Relaxed structures from a DFT study of the D022 Al3Nb(112) / 7.3 F atoms per nm² / D022 Al3Nb(112) junction

They can include metastable forms and reference structures, such as a clean host or a free molecule. Learned potentials proposed many of the starting structures, and made any amorphous part.

The stack (Al87F6Nb29), relaxed in r2SCAN under constraints:
122
Lattice="7.4268 0 0 -2.9747 11.1157 0 0 0 37" pbc="T T F"
Al 1.241 0.658 6.5
Nb 5.944 1.584 6.5
Al 3.221 2.51 6.5
Al 0.497 3.437 6.5
Al 5.201 4.363 6.5
Nb 2.477 5.289 6.5
Al -0.246 6.216 6.5
Al 4.457 7.142 6.5
Al 1.734 8.068 6.5
Nb -0.99 8.995 6.5
Al 3.713 9.921 6.5
Al 0.99 10.847 6.5
Al 6.934 0.526 8.792
Al 4.211 1.453 8.792
Nb 1.487 2.379 8.792
Al 6.191 3.305 8.792
Al 3.467 4.231 8.792
Al 0.744 5.158 8.792
Nb 5.447 6.084 8.792
Al 2.723 7.01 8.792
Al 0 7.937 8.792
Al 4.703 8.863 8.792
Nb 1.98 9.789 8.792
Al -0.744 10.716 8.792
Al 5.194 0.412 11.095
Al 2.463 1.357 11.075
Al -0.27 2.27 11.103
Nb 4.458 3.184 11.133
Al 1.734 4.104 11.126
Al -0.993 5.012 11.086
Al 3.716 5.946 11.091
Al -1.752 7.829 11.052
Al 2.958 8.761 11.059
Al 0.218 9.677 11.095
Nb -2.485 10.605 11.111
Nb 0.97 6.887 11.157
Nb 3.39 0.336 13.312
Al 0.773 1.249 13.341
Al -0.763 6.751 13.268
Nb 3.963 7.657 13.27
Al 4.691 4.873 13.404
Al 2.026 5.807 13.426
Al 1.264 8.703 13.391
Al 3.201 10.426 13.384
Al 5.517 2.027 13.505
Al 2.748 3.053 13.463
Nb -0.011 4.027 13.501
Al -1.466 9.494 13.485
F 0.977 8.188 15.143
Nb 5.271 6.642 15.574
Al 2.024 0.152 15.711
Al 3.815 1.982 15.744
Al 1.049 2.861 15.841
Al 5.784 3.923 15.78
Nb 3.083 4.792 15.786
Al 2.616 7.753 15.775
Al 0.425 5.633 15.883
F -2.616 10.82 16.212
F 2.767 9.436 16.299
F 5.287 1.06 16.427
F -1.97 8.474 16.533
F -0.119 9.919 16.507
Al 0.16 0.022 18.048
Al 4.151 3.666 18.137
Al 3.377 6.457 18.134
Al 4.917 0.824 18.22
Nb 2.206 1.855 18.181
Al 1.463 4.608 18.195
Nb -1.266 5.443 18.198
Al 0.661 7.375 18.192
Al -0.463 2.786 18.254
Al -2.089 8.193 18.301
Al 0.046 10.156 18.292
Nb 2.668 9.153 18.428
Nb -1.776 9.99 20.438
Al 3.166 0.766 20.523
Al 0.46 1.648 20.499
Nb 5.17 2.593 20.465
Al 2.435 3.525 20.492
Al -0.275 4.447 20.506
Al 4.411 5.375 20.476
Nb 1.701 6.301 20.525
Al -1.006 7.195 20.536
Al 2.93 10.923 20.534
Al 3.686 8.119 20.599
Al 0.946 9.07 20.572
Al 1.445 0.613 22.808
Al 6.15 1.535 22.805
Al 3.422 2.463 22.808
Nb 0.705 3.384 22.802
Al 5.411 4.318 22.801
Al 2.687 5.229 22.813
Al -0.04 6.162 22.823
Nb 4.668 7.082 22.826
Al 1.935 8.02 22.842
Al -0.79 8.95 22.813
Al 3.91 9.872 22.827
Nb 1.187 10.807 22.834
Nb 7.127 0.487 25.117
Al 4.404 1.413 25.117
Al 1.68 2.339 25.117
Al 6.384 3.266 25.117
Nb 3.66 4.192 25.117
Al 0.937 5.118 25.117
Al 5.64 6.044 25.117
Al 2.917 6.971 25.117
Nb 0.193 7.897 25.117
Al 4.896 8.823 25.117
Al 2.173 9.75 25.117
Al -0.551 10.676 25.117
Al 5.394 0.355 27.409
Nb 2.67 1.281 27.409
Al -0.053 2.208 27.409
Al 4.65 3.134 27.409
Al 1.927 4.06 27.409
Nb -0.797 4.987 27.409
Al 3.906 5.913 27.409
Al 1.183 6.839 27.409
Al -1.541 7.765 27.409
Nb 3.163 8.692 27.409
Al 0.439 9.618 27.409
Al -2.284 10.544 27.409

The stack (Al87F6Nb29), relaxed in r2SCAN under constraints:
122
Lattice="7.4268 0 0 -2.9747 11.1157 0 0 0 37" pbc="T T F"
Al 1.241 0.658 6.5
Nb 5.944 1.584 6.5
Al 3.221 2.51 6.5
Al 0.497 3.437 6.5
Al 5.201 4.363 6.5
Nb 2.477 5.289 6.5
Al -0.246 6.216 6.5
Al 4.457 7.142 6.5
Al 1.734 8.068 6.5
Nb -0.99 8.995 6.5
Al 3.713 9.921 6.5
Al 0.99 10.847 6.5
Al 6.934 0.526 8.792
Al 4.211 1.453 8.792
Nb 1.487 2.379 8.792
Al 6.191 3.305 8.792
Al 3.467 4.231 8.792
Al 0.744 5.158 8.792
Nb 5.447 6.084 8.792
Al 2.723 7.01 8.792
Al 0 7.937 8.792
Al 4.703 8.863 8.792
Nb 1.98 9.789 8.792
Al -0.744 10.716 8.792
Al 5.186 0.45 11.069
Al 2.46 1.345 11.051
Al -0.27 2.257 11.132
Nb 4.446 3.209 11.103
Al 1.729 4.105 11.112
Al -0.99 5.027 11.094
Al 3.718 5.956 11.106
Nb 0.99 6.876 11.143
Al -1.728 7.821 11.091
Al 2.971 8.721 11.054
Al 0.252 9.678 11.073
Nb -2.498 10.577 11.115
Nb 3.372 0.351 13.29
Al 3.032 10.459 13.282
Al 0.79 1.22 13.367
Al 2.738 3.068 13.421
Al 4.706 4.952 13.419
Al -0.696 6.71 13.369
Nb 3.908 7.686 13.361
Al 1.222 8.636 13.406
Al -1.339 9.46 13.405
Al 5.384 2.192 13.455
Nb 0.028 4.007 13.462
Al 2.007 5.835 13.468
F 6.936 0.356 14.425
F -2.286 8.847 14.881
Al 2.139 0.055 15.744
Al 3.87 1.911 15.702
Al 5.846 3.979 15.727
Al 1.067 2.88 15.825
Nb 3.166 4.729 15.783
Al 0.46 5.706 15.812
Nb 5.171 6.767 15.817
Al 2.437 7.638 15.814
F 2.558 9.416 16.115
F -2.463 10.69 16.344
F 5.402 1.129 16.432
F -0.225 9.632 16.462
Nb 2.274 1.797 18.133
Al 4.207 3.607 18.107
Al 1.505 4.569 18.122
Al 3.439 6.378 18.111
Al 0.711 7.335 18.067
Al -2.739 11.051 18.082
Al 4.973 0.758 18.18
Al -0.398 2.728 18.22
Nb -1.236 5.423 18.156
Al 0.082 10.108 18.227
Al -2.046 8.163 18.323
Nb 2.755 9.078 18.277
Nb 5.238 2.537 20.404
Al 2.491 3.475 20.435
Al 4.463 5.327 20.448
Nb 1.752 6.252 20.446
Nb -1.701 9.938 20.422
Al 3.227 0.715 20.483
Al 0.528 1.596 20.459
Al -0.214 4.398 20.461
Al -0.947 7.144 20.502
Al 3.742 8.069 20.531
Al 1.023 9.006 20.488
Al 2.997 10.857 20.469
Nb 0.767 3.332 22.748
Al 1.51 0.557 22.761
Al 6.209 1.485 22.757
Al 3.485 2.411 22.756
Al 5.473 4.264 22.753
Al 2.744 5.179 22.759
Al 0.023 6.105 22.774
Nb 4.726 7.027 22.768
Al 1.995 7.966 22.779
Al -0.728 8.897 22.768
Al 3.972 9.817 22.772
Nb 1.256 10.749 22.768
Nb 7.192 0.434 25.062
Al 4.468 1.361 25.062
Al 1.745 2.287 25.062
Al 6.448 3.213 25.062
Nb 3.725 4.139 25.062
Al 1.001 5.066 25.062
Al 5.704 5.992 25.062
Al 2.981 6.918 25.062
Nb 0.257 7.845 25.062
Al 4.961 8.771 25.062
Al 2.237 9.697 25.062
Al -0.486 10.624 25.062
Al 5.458 0.303 27.354
Nb 2.735 1.229 27.354
Al 0.011 2.155 27.354
Al 4.714 3.082 27.354
Al 1.991 4.008 27.354
Nb -0.732 4.934 27.354
Al 3.971 5.86 27.354
Al 1.247 6.787 27.354
Al -1.476 7.713 27.354
Nb 3.227 8.639 27.354
Al 0.504 9.566 27.354
Al -2.22 10.492 27.354

The stack (Al96F6Nb32), relaxed in r2SCAN under constraints:
134
Lattice="7.4268 0 0 -2.9747 11.1157 0 0 0 37" pbc="T T F"
Al 1.241 0.658 6.5
Nb 5.944 1.584 6.5
Al 3.221 2.51 6.5
Al 0.497 3.437 6.5
Al 5.201 4.363 6.5
Nb 2.477 5.289 6.5
Al -0.246 6.216 6.5
Al 4.457 7.142 6.5
Al 1.734 8.068 6.5
Nb -0.99 8.995 6.5
Al 3.713 9.921 6.5
Al 0.99 10.847 6.5
Al 6.934 0.526 8.792
Al 4.211 1.453 8.792
Nb 1.487 2.379 8.792
Al 6.191 3.305 8.792
Al 3.467 4.231 8.792
Al 0.744 5.158 8.792
Nb 5.447 6.084 8.792
Al 2.723 7.01 8.792
Al 0 7.937 8.792
Al 4.703 8.863 8.792
Nb 1.98 9.789 8.792
Al -0.744 10.716 8.792
Al 5.188 0.41 11.092
Al 2.469 1.335 11.098
Al -0.259 2.251 11.106
Nb 4.447 3.181 11.097
Al 1.725 4.108 11.094
Al -1.002 5.034 11.098
Al 3.7 5.966 11.08
Nb 0.975 6.888 11.083
Al -1.742 7.822 11.083
Al 2.957 8.746 11.087
Al 0.237 9.67 11.094
Nb -2.488 10.605 11.1
Nb 3.463 0.267 13.404
Al 0.75 1.197 13.423
Al 5.435 2.102 13.404
Al 2.728 3.05 13.397
Nb -0.032 3.99 13.444
Al 4.676 4.924 13.362
Al 1.965 5.849 13.361
Al -0.781 6.772 13.379
Nb 3.944 7.708 13.38
Al 1.226 8.613 13.388
Al -1.496 9.559 13.366
Al 3.188 10.484 13.383
Al 5.598 3.797 15.597
Nb 2.971 4.757 15.581
Nb -0.587 8.551 15.61
Al 4.239 9.467 15.613
Al 3.702 1.973 15.716
Al 1.012 2.926 15.718
Al 0.247 5.789 15.674
Al 4.937 6.625 15.743
Al 2.209 7.485 15.703
Al 1.773 0.163 15.757
Nb 6.435 1.086 15.784
Al 1.551 10.228 15.777
F -0.141 5.246 17.419
Nb 2.046 1.981 18.028
Al 4.232 3.873 18.004
Al 1.512 4.77 18.043
Al -1.993 8.354 17.996
Al 4.73 1.035 18.079
Al -0.139 10.182 18.079
Al -2.919 11.079 18.132
Al -0.626 2.696 18.172
F 3.771 7.912 18.5
F 1.748 6.425 18.594
F 1.163 8.972 18.599
F 4.365 5.511 18.775
F -1.184 6.999 18.813
Al 3.564 8.224 20.347
Nb 3.132 0.777 20.401
Al 0.927 9.061 20.441
Al 0.424 1.693 20.466
Nb 5.187 2.622 20.479
Al 2.372 3.551 20.456
Al -0.319 4.483 20.515
Nb -1.827 10.032 20.48
Al 2.892 10.988 20.51
Al 4.336 5.308 20.597
Al -0.965 7.237 20.601
Nb 1.662 6.24 20.737
Nb 4.643 7.087 22.742
Al 1.426 0.599 22.799
Al 6.15 1.526 22.797
Al 3.425 2.46 22.79
Nb 0.695 3.378 22.835
Al 5.423 4.298 22.833
Al 1.906 8.019 22.822
Al -0.818 8.968 22.82
Al 3.884 9.858 22.794
Nb 1.187 10.795 22.826
Al 2.682 5.206 22.901
Al -0.055 6.16 22.887
Nb 7.125 0.475 25.106
Al 4.406 1.401 25.114
Al 1.684 2.315 25.126
Al 6.382 3.248 25.126
Nb 3.664 4.166 25.127
Al 0.93 5.107 25.149
Al 5.631 6.038 25.119
Al 2.904 6.963 25.128
Nb 0.178 7.896 25.14
Al 4.889 8.818 25.111
Al 2.176 9.729 25.122
Al -0.558 10.667 25.122
Al 5.378 0.356 27.427
Nb 2.655 1.282 27.427
Al -0.069 2.208 27.427
Al 4.635 3.134 27.427
Al 1.911 4.061 27.427
Nb -0.812 4.987 27.427
Al 3.891 5.913 27.427
Al 1.168 6.84 27.427
Al -1.556 7.766 27.427
Nb 3.147 8.692 27.427
Al 0.424 9.619 27.427
Al -2.3 10.545 27.427
Al 3.645 0.224 29.719
Al 0.921 1.15 29.719
Nb 5.625 2.077 29.719
Al 2.901 3.003 29.719
Al 0.178 3.929 29.719
Al 4.881 4.855 29.719
Nb 2.157 5.782 29.719
Al -0.566 6.708 29.719
Al 4.137 7.634 29.719
Al 1.414 8.561 29.719
Nb -1.31 9.487 29.719
Al 3.394 10.413 29.719

The stack (Al96F6Nb32), relaxed in r2SCAN under constraints:
134
Lattice="7.4268 0 0 -2.9747 11.1157 0 0 0 37" pbc="T T F"
Al 1.241 0.658 6.5
Nb 5.944 1.584 6.5
Al 3.221 2.51 6.5
Al 0.497 3.437 6.5
Al 5.201 4.363 6.5
Nb 2.477 5.289 6.5
Al -0.246 6.216 6.5
Al 4.457 7.142 6.5
Al 1.734 8.068 6.5
Nb -0.99 8.995 6.5
Al 3.713 9.921 6.5
Al 0.99 10.847 6.5
Al 6.934 0.526 8.792
Al 4.211 1.453 8.792
Nb 1.487 2.379 8.792
Al 6.191 3.305 8.792
Al 3.467 4.231 8.792
Al 0.744 5.158 8.792
Nb 5.447 6.084 8.792
Al 2.723 7.01 8.792
Al 0 7.937 8.792
Al 4.703 8.863 8.792
Nb 1.98 9.789 8.792
Al -0.744 10.716 8.792
Al 5.183 0.409 11.071
Al 2.469 1.33 11.086
Al -0.256 2.246 11.102
Nb 4.446 3.18 11.094
Al 1.727 4.106 11.086
Al -0.993 5.028 11.084
Al 3.704 5.965 11.077
Nb 0.981 6.887 11.097
Al -1.733 7.818 11.089
Al 2.966 8.735 11.089
Al 0.25 9.657 11.098
Nb -2.49 10.601 11.101
Al 4.685 4.895 13.335
Al 1.995 5.812 13.341
Al -1.461 9.541 13.341
Al 3.161 10.491 13.331
Nb 3.451 0.265 13.391
Al 0.743 1.169 13.423
Al 5.427 2.1 13.381
Al 2.711 3.034 13.385
Nb -0.032 3.975 13.434
Al -0.764 6.766 13.395
Al 1.239 8.59 13.446
Nb 3.968 7.713 13.46
Al 4.256 9.582 15.499
Al 5.592 3.769 15.594
Nb 2.956 4.717 15.591
Al 0.325 5.757 15.638
Al 4.991 6.437 15.643
Al 3.656 1.974 15.697
Al 0.972 2.915 15.705
Nb -0.512 8.535 15.667
Al 1.507 10.31 15.718
Al 1.772 0.15 15.8
Nb 6.396 1.083 15.769
Al 2.307 7.459 15.824
F -1.929 7.394 17.2
F -0.209 5.372 17.407
F 3.069 8.149 17.46
F 0.188 8.528 17.84
Nb 1.914 1.977 18.016
Al 4.085 3.761 17.963
Al 1.453 4.806 17.991
Al 4.56 0.94 18.055
Al 6.671 2.667 18.145
Al 4.395 11.054 18.107
Al -0.443 10.155 18.154
Al 4.498 8.08 18.542
F 1.65 6.429 18.63
F 4.284 6.291 18.921
Nb 2.842 0.7 20.375
Nb 4.9 2.631 20.397
Al 2.108 3.559 20.416
Al 0.157 1.64 20.46
Al -0.628 4.514 20.467
Nb -2.2 9.818 20.487
Al 2.587 10.954 20.491
Al 4.041 5.396 20.567
Al 0.549 9.051 20.617
Nb 1.34 6.258 20.767
Al -1.251 7.188 20.76
Al 3.073 8.282 20.809
Al 1.13 0.561 22.808
Al 5.824 1.519 22.787
Al 3.116 2.425 22.778
Nb 0.398 3.335 22.814
Al 5.11 4.268 22.826
Al 2.378 5.164 22.906
Nb 4.341 7.036 22.875
Al -1.142 8.927 22.917
Al 3.576 9.847 22.895
Nb 0.874 10.75 22.871
Al -0.365 6.098 22.963
Al 1.554 7.959 22.975
Nb 6.819 0.439 25.116
Al 4.097 1.367 25.139
Al 1.371 2.283 25.148
Al 6.077 3.208 25.142
Nb 3.361 4.119 25.144
Al 0.636 5.052 25.192
Al 5.327 5.985 25.185
Al 2.608 6.907 25.195
Nb -0.127 7.849 25.199
Al 4.578 8.771 25.181
Al 1.855 9.708 25.191
Al -0.869 10.635 25.168
Al 5.074 0.31 27.468
Nb 2.35 1.237 27.468
Al -0.373 2.163 27.468
Al 4.33 3.089 27.468
Al 1.607 4.015 27.468
Nb -1.117 4.942 27.468
Al 3.586 5.868 27.468
Al 0.863 6.794 27.468
Al -1.861 7.721 27.468
Nb 2.843 8.647 27.468
Al 0.119 9.573 27.468
Al -2.604 10.5 27.468
Al 3.34 0.179 29.76
Al 0.617 1.105 29.76
Nb 5.32 2.031 29.76
Al 2.596 2.958 29.76
Al -0.127 3.884 29.76
Al 4.576 4.81 29.76
Nb 1.853 5.736 29.76
Al -0.871 6.663 29.76
Al 3.833 7.589 29.76
Al 1.109 8.515 29.76
Nb -1.614 9.442 29.76
Al 3.089 10.368 29.76

The stack (Al87F6Nb29), relaxed in r2SCAN under constraints:
122
Lattice="7.4268 0 0 -2.9747 11.1157 0 0 0 37" pbc="T T F"
Al 1.241 0.658 6.5
Nb 5.944 1.584 6.5
Al 3.221 2.51 6.5
Al 0.497 3.437 6.5
Al 5.201 4.363 6.5
Nb 2.477 5.289 6.5
Al -0.246 6.216 6.5
Al 4.457 7.142 6.5
Al 1.734 8.068 6.5
Nb -0.99 8.995 6.5
Al 3.713 9.921 6.5
Al 0.99 10.847 6.5
Al 6.934 0.526 8.792
Al 4.211 1.453 8.792
Nb 1.487 2.379 8.792
Al 6.191 3.305 8.792
Al 3.467 4.231 8.792
Al 0.744 5.158 8.792
Nb 5.447 6.084 8.792
Al 2.723 7.01 8.792
Al 0 7.937 8.792
Al 4.703 8.863 8.792
Nb 1.98 9.789 8.792
Al -0.744 10.716 8.792
Al 2.975 8.728 11.029
Al 5.205 0.411 11.122
Al 2.472 1.341 11.058
Al -0.272 2.257 11.132
Nb 4.45 3.196 11.114
Al 1.727 4.1 11.124
Al -0.995 5.019 11.092
Al 3.714 5.946 11.089
Nb 0.973 6.877 11.145
Al -1.746 7.822 11.064
Al 0.223 9.686 11.064
Nb -2.486 10.592 11.11
Nb 3.37 0.317 13.304
Al -0.766 6.757 13.323
Nb 3.934 7.671 13.299
Al 1.254 8.674 13.291
Al 0.807 1.238 13.357
Al 4.714 4.91 13.406
Al 2.06 5.799 13.42
Al 3.163 10.372 13.371
Al 5.404 2.153 13.471
Al 2.747 3.054 13.454
Nb 0.022 4.055 13.505
Al -1.409 9.421 13.466
F 6.906 0.49 14.449
Al 3.87 1.887 15.723
Nb 5.191 6.639 15.738
F 1.048 7.526 15.737
Al 2.813 8.003 15.691
Al -0.811 11.105 15.743
Al 1.113 2.84 15.839
Al 5.862 3.937 15.774
Nb 3.19 4.705 15.8
Al 0.491 5.712 15.873
F 2.482 9.615 16.272
F -2.438 10.535 16.261
F 5.427 1.185 16.484
F -0.202 9.614 16.543
Al -2.684 11.036 18.027
Al 3.43 6.441 18.098
Al 5.017 0.793 18.24
Nb 2.287 1.797 18.153
Al 4.217 3.646 18.153
Al 1.527 4.61 18.154
Nb -1.191 5.447 18.194
Al -0.36 2.757 18.26
Al 0.718 7.414 18.28
Al -2.027 8.162 18.329
Al 0.113 10.131 18.29
Nb 2.795 9.146 18.395
Nb 5.263 2.565 20.446
Al 3.25 0.739 20.528
Al 0.554 1.61 20.49
Al 2.512 3.494 20.479
Al -0.19 4.423 20.508
Al 4.486 5.352 20.471
Nb 1.786 6.262 20.525
Nb -1.676 9.956 20.466
Al 3.036 10.89 20.528
Al -0.924 7.169 20.561
Al 3.781 8.079 20.59
Al 1.061 9.045 20.571
Al 1.536 0.579 22.806
Al 6.238 1.507 22.803
Al 3.513 2.43 22.801
Nb 0.795 3.35 22.794
Al 5.501 4.285 22.796
Al 2.776 5.195 22.812
Al 0.053 6.123 22.826
Nb 4.757 7.044 22.821
Al 2.026 7.983 22.839
Al -0.7 8.919 22.819
Al 4.002 9.837 22.825
Nb 1.283 10.773 22.825
Nb 7.219 0.451 25.112
Al 4.496 1.377 25.112
Al 1.772 2.304 25.112
Al 6.475 3.23 25.112
Nb 3.752 4.156 25.112
Al 1.028 5.082 25.112
Al 5.732 6.009 25.112
Al 3.008 6.935 25.112
Nb 0.285 7.861 25.112
Al 4.988 8.788 25.112
Al 2.265 9.714 25.112
Al -0.459 10.64 25.112
Al 5.485 0.319 27.404
Nb 2.762 1.246 27.404
Al 0.038 2.172 27.404
Al 4.742 3.098 27.404
Al 2.018 4.025 27.404
Nb -0.705 4.951 27.404
Al 3.998 5.877 27.404
Al 1.275 6.803 27.404
Al -1.449 7.73 27.404
Nb 3.254 8.656 27.404
Al 0.531 9.582 27.404
Al -2.193 10.509 27.404

The stack (Al87F6Nb29), relaxed in r2SCAN under constraints:
122
Lattice="7.4268 0 0 -2.9747 11.1157 0 0 0 37" pbc="T T F"
Al 1.241 0.658 6.5
Nb 5.944 1.584 6.5
Al 3.221 2.51 6.5
Al 0.497 3.437 6.5
Al 5.201 4.363 6.5
Nb 2.477 5.289 6.5
Al -0.246 6.216 6.5
Al 4.457 7.142 6.5
Al 1.734 8.068 6.5
Nb -0.99 8.995 6.5
Al 3.713 9.921 6.5
Al 0.99 10.847 6.5
Al 6.934 0.526 8.792
Al 4.211 1.453 8.792
Nb 1.487 2.379 8.792
Al 6.191 3.305 8.792
Al 3.467 4.231 8.792
Al 0.744 5.158 8.792
Nb 5.447 6.084 8.792
Al 2.723 7.01 8.792
Al 0 7.937 8.792
Al 4.703 8.863 8.792
Nb 1.98 9.789 8.792
Al -0.744 10.716 8.792
Al 2.973 8.751 11.039
Al 5.186 0.425 11.073
Al 2.457 1.366 11.08
Al -0.271 2.272 11.112
Nb 4.455 3.188 11.145
Al 1.737 4.109 11.139
Al -0.985 5.005 11.093
Al 3.721 5.939 11.105
Al -1.752 7.808 11.05
Al 0.237 9.677 11.068
Nb -2.485 10.611 11.094
Nb 0.979 6.884 11.179
Nb 3.4 0.318 13.31
Al 0.765 1.224 13.343
Al -0.783 6.726 13.307
Nb 3.997 7.699 13.279
Al -1.373 9.496 13.326
Al 3.171 10.48 13.31
Al 4.681 4.871 13.429
Al 1.3 8.692 13.355
Al 5.493 2.029 13.529
Al 2.736 3.03 13.475
Nb -0.022 4.016 13.521
Al 2.049 5.817 13.493
F 0.926 8.08 15.045
F 4.121 8.19 15.427
Al 3.753 1.82 15.738
Nb 5.265 6.435 15.714
Al -1.049 11.086 15.709
Al 0.99 2.702 15.812
Al 5.718 3.758 15.792
Nb 3.015 4.661 15.832
Al 0.375 5.47 15.916
Al 2.398 7.639 16.009
F -2.764 10.626 16.116
F 2.369 9.406 16.333
F 5.212 0.912 16.472
F -0.574 9.522 16.498
Al 4.507 10.89 17.98
Al 4.048 3.486 18.14
Al 4.784 0.633 18.237
Nb 2.085 1.657 18.158
Al -0.569 2.607 18.24
Al 1.349 4.437 18.211
Nb -1.387 5.309 18.196
Al 3.249 6.287 18.187
Al 0.511 7.249 18.219
Al -0.136 9.987 18.252
Al 5.161 8.038 18.379
Nb 2.549 8.992 18.434
Al 3.037 0.592 20.526
Al 0.337 1.471 20.493
Nb 5.049 2.424 20.457
Al 2.312 3.351 20.5
Al -0.393 4.272 20.507
Al 4.279 5.209 20.505
Nb 1.571 6.132 20.532
Nb -1.895 9.824 20.484
Al 2.814 10.756 20.542
Al -1.135 7.035 20.573
Al 3.556 7.957 20.63
Al 0.822 8.912 20.575
Al 1.321 0.445 22.817
Al 6.023 1.37 22.813
Al 3.299 2.292 22.817
Nb 0.582 3.213 22.806
Al 5.29 4.146 22.812
Al 2.558 5.061 22.829
Al -0.163 5.986 22.836
Nb 4.542 6.907 22.84
Al -0.918 8.785 22.832
Al 3.785 9.705 22.842
Nb 1.065 10.639 22.84
Al 1.805 7.853 22.853
Nb 7.004 0.316 25.127
Al 4.281 1.242 25.127
Al 1.557 2.168 25.127
Al 6.261 3.095 25.127
Nb 3.537 4.021 25.127
Al 0.814 4.947 25.127
Al 5.517 5.873 25.127
Al 2.794 6.8 25.127
Nb 0.07 7.726 25.127
Al 4.773 8.652 25.127
Al 2.05 9.579 25.127
Al -0.674 10.505 25.127
Al 5.271 0.184 27.418
Nb 2.547 1.11 27.418
Al -0.176 2.037 27.418
Al 4.527 2.963 27.418
Al 1.804 3.889 27.418
Nb -0.92 4.816 27.418
Al 3.784 5.742 27.418
Al 1.06 6.668 27.418
Al -1.663 7.595 27.418
Nb 3.04 8.521 27.418
Al 0.316 9.447 27.418
Al -2.407 10.373 27.418

The stack (Al87F6Nb29), relaxed in r2SCAN under constraints:
122
Lattice="7.4268 0 0 -2.9747 11.1157 0 0 0 37" pbc="T T F"
Al 1.241 0.658 6.5
Nb 5.944 1.584 6.5
Al 3.221 2.51 6.5
Al 0.497 3.437 6.5
Al 5.201 4.363 6.5
Nb 2.477 5.289 6.5
Al -0.246 6.216 6.5
Al 4.457 7.142 6.5
Al 1.734 8.068 6.5
Nb -0.99 8.995 6.5
Al 3.713 9.921 6.5
Al 0.99 10.847 6.5
Al 6.934 0.526 8.792
Al 4.211 1.453 8.792
Nb 1.487 2.379 8.792
Al 6.191 3.305 8.792
Al 3.467 4.231 8.792
Al 0.744 5.158 8.792
Nb 5.447 6.084 8.792
Al 2.723 7.01 8.792
Al 0 7.937 8.792
Al 4.703 8.863 8.792
Nb 1.98 9.789 8.792
Al -0.744 10.716 8.792
Al 2.451 1.371 11.033
Al 5.197 0.413 11.063
Al -0.274 2.267 11.112
Nb 4.448 3.184 11.125
Al 1.737 4.093 11.143
Al -0.997 5.008 11.108
Al 3.712 5.949 11.119
Al -1.742 7.82 11.076
Al 2.979 8.727 11.062
Al 0.25 9.682 11.057
Nb -2.493 10.609 11.119
Nb 0.967 6.881 11.181
Nb 3.465 0.31 13.229
Al 0.872 1.238 13.338
Al -1.379 9.453 13.334
Al 4.667 4.893 13.449
Al -0.806 6.701 13.363
Nb 3.962 7.721 13.39
Al 1.285 8.697 13.361
Al 3.207 10.49 13.357
Al 5.476 2.081 13.464
Al 2.788 3.008 13.506
Nb -0.014 3.977 13.51
Al 2.009 5.802 13.462
F 0.805 8.273 15.106
F 4.124 11.007 15.08
F 0.572 11.108 15.353
Al 3.451 1.691 15.847
Al 5.632 3.913 15.783
Nb 2.956 4.703 15.811
Nb 5.113 6.736 15.825
Al 2.349 7.53 15.769
Al 0.884 2.752 15.861
Al 0.302 5.534 15.885
Al 4.448 9.43 15.859
F 2.556 9.491 16.083
F -1.255 9.871 16.315
F 5.182 1.339 16.482
Al -0.293 10.232 17.954
Al 3.983 3.646 18.147
Al 3.231 6.402 18.114
Al 0.469 7.438 18.057
Al 4.689 0.796 18.213
Nb 2.02 1.844 18.248
Al 1.306 4.591 18.179
Nb -1.429 5.444 18.193
Nb 2.594 9.177 18.24
Al 7.402 0.073 18.269
Al -0.613 2.793 18.267
Al 5.191 8.202 18.313
Nb 5.009 2.574 20.436
Al 0.783 9.091 20.431
Al 3.01 0.729 20.503
Al 0.31 1.659 20.528
Al 2.272 3.526 20.479
Al -0.436 4.455 20.499
Al 4.243 5.374 20.467
Nb 1.534 6.321 20.451
Al -1.16 7.195 20.521
Al 3.523 8.117 20.525
Nb -1.929 9.97 20.456
Al 2.77 10.904 20.51
Al 1.29 0.602 22.794
Al 5.984 1.54 22.788
Al 3.262 2.459 22.78
Nb 0.545 3.386 22.777
Al 5.247 4.318 22.776
Al 2.52 5.24 22.779
Al -0.194 6.162 22.795
Nb 4.505 7.082 22.78
Al 1.77 8.028 22.771
Al -0.943 8.945 22.785
Al 3.754 9.864 22.795
Nb 1.037 10.798 22.782
Nb 6.973 0.488 25.082
Al 4.249 1.414 25.082
Al 1.526 2.34 25.082
Al 6.229 3.267 25.082
Nb 3.506 4.193 25.082
Al 0.782 5.119 25.082
Al 5.485 6.045 25.082
Al 2.762 6.972 25.082
Nb 0.038 7.898 25.082
Al 4.742 8.824 25.082
Al 2.018 9.751 25.082
Al -0.705 10.677 25.082
Al 5.239 0.356 27.374
Nb 2.516 1.282 27.374
Al -0.208 2.209 27.374
Al 4.495 3.135 27.374
Al 1.772 4.061 27.374
Nb -0.952 4.988 27.374
Al 3.752 5.914 27.374
Al 1.028 6.84 27.374
Al -1.695 7.767 27.374
Nb 3.008 8.693 27.374
Al 0.285 9.619 27.374
Al -2.439 10.545 27.374
